Relaxed structures: Pmc21 AlInN2(010) [wurtzite (10-10)] on Pbcm TlF(100)

3 cells of AlInN2(010) on 2 of TlF(100), with [001] along [010]; the film is strained by +2.3% and −0.2% in the plane and −0.7% along its normal. The learned potential PET-MAD placed the film on the substrate, for up to three pairs of terminations. DFT then relaxed up to 6 Å on each side of the interface, with the rest of the substrate held and the rest of the film rigid, and the same atoms of each slab alone.

The strained slab of Pmc21 AlInN2(010) [wurtzite (10-10)] alone (24 Al, 24 In and 48 N atoms), relaxed in r2SCAN+rVV10:
96
Lattice="0 5.3555 0 -10.0876 0 0 0 0 34.56" pbc="T T F"
N -7.082 1.335 6.974
N -3.72 1.335 6.974
N -0.357 1.335 6.974
In -7.082 3.386 7.087
In -3.72 3.386 7.087
In -0.357 3.386 7.087
Al -8.764 0.868 7.706
Al -5.401 0.868 7.706
Al -2.039 0.868 7.706
N -8.764 4.339 7.931
N -5.401 4.339 7.931
N -2.039 4.339 7.931
N -8.764 1.662 9.486
N -5.401 1.662 9.486
N -2.039 1.662 9.486
Al -8.764 3.535 9.67
Al -5.401 3.535 9.67
Al -2.039 3.535 9.67
In -7.082 0.892 10.532
In -3.72 0.892 10.532
In -0.357 0.892 10.532
N -7.082 4.055 10.464
N -3.72 4.055 10.464
N -0.357 4.055 10.464
In -7.082 3.556 12.575
In -3.72 3.556 12.575
In -0.357 3.556 12.575
N -7.082 1.367 12.662
N -3.719 1.367 12.662
N -0.356 1.367 12.662
Al -8.763 0.867 13.499
Al -5.4 0.867 13.499
Al -2.038 0.867 13.499
N -8.763 4.343 13.64
N -5.401 4.343 13.64
N -2.038 4.343 13.64
N -8.763 1.665 15.201
N -5.401 1.665 15.201
N -2.038 1.665 15.201
Al -8.763 3.545 15.342
Al -5.401 3.545 15.342
Al -2.038 3.545 15.342
N -7.082 4.045 16.179
N -3.719 4.045 16.179
N -0.357 4.045 16.179
In -7.082 0.878 16.266
In -3.72 0.878 16.266
In -0.357 0.878 16.266
In -7.082 3.556 18.295
In -3.72 3.556 18.295
In -0.357 3.556 18.295
N -7.082 1.367 18.382
N -3.719 1.367 18.382
N -0.356 1.367 18.382
Al -8.763 0.867 19.219
Al -5.4 0.867 19.219
Al -2.038 0.867 19.219
N -8.763 4.343 19.359
N -5.401 4.343 19.359
N -2.038 4.343 19.359
N -8.763 1.665 20.921
N -5.401 1.665 20.921
N -2.038 1.665 20.921
Al -8.763 3.545 21.061
Al -5.401 3.545 21.061
Al -2.038 3.545 21.061
N -7.082 4.045 21.898
N -3.719 4.045 21.898
N -0.357 4.045 21.898
In -7.082 0.878 21.985
In -3.72 0.878 21.985
In -0.357 0.878 21.985
In -7.083 3.569 24.016
In -3.72 3.569 24.016
In -0.358 3.569 24.016
N -7.082 1.378 24.091
N -3.72 1.378 24.091
N -0.357 1.378 24.091
Al -8.764 0.855 24.876
Al -5.401 0.855 24.876
Al -2.038 0.855 24.876
N -8.764 4.337 25.073
N -5.402 4.337 25.073
N -2.039 4.337 25.073
N -8.765 1.652 26.624
N -5.403 1.652 26.624
N -2.04 1.652 26.624
Al -8.763 3.535 26.842
Al -5.4 3.535 26.842
Al -2.038 3.535 26.842
In -7.084 0.691 27.45
In -3.722 0.691 27.45
In -0.359 0.691 27.45
N -7.083 4.003 27.589
N -3.72 4.003 27.589
N -0.358 4.003 27.589
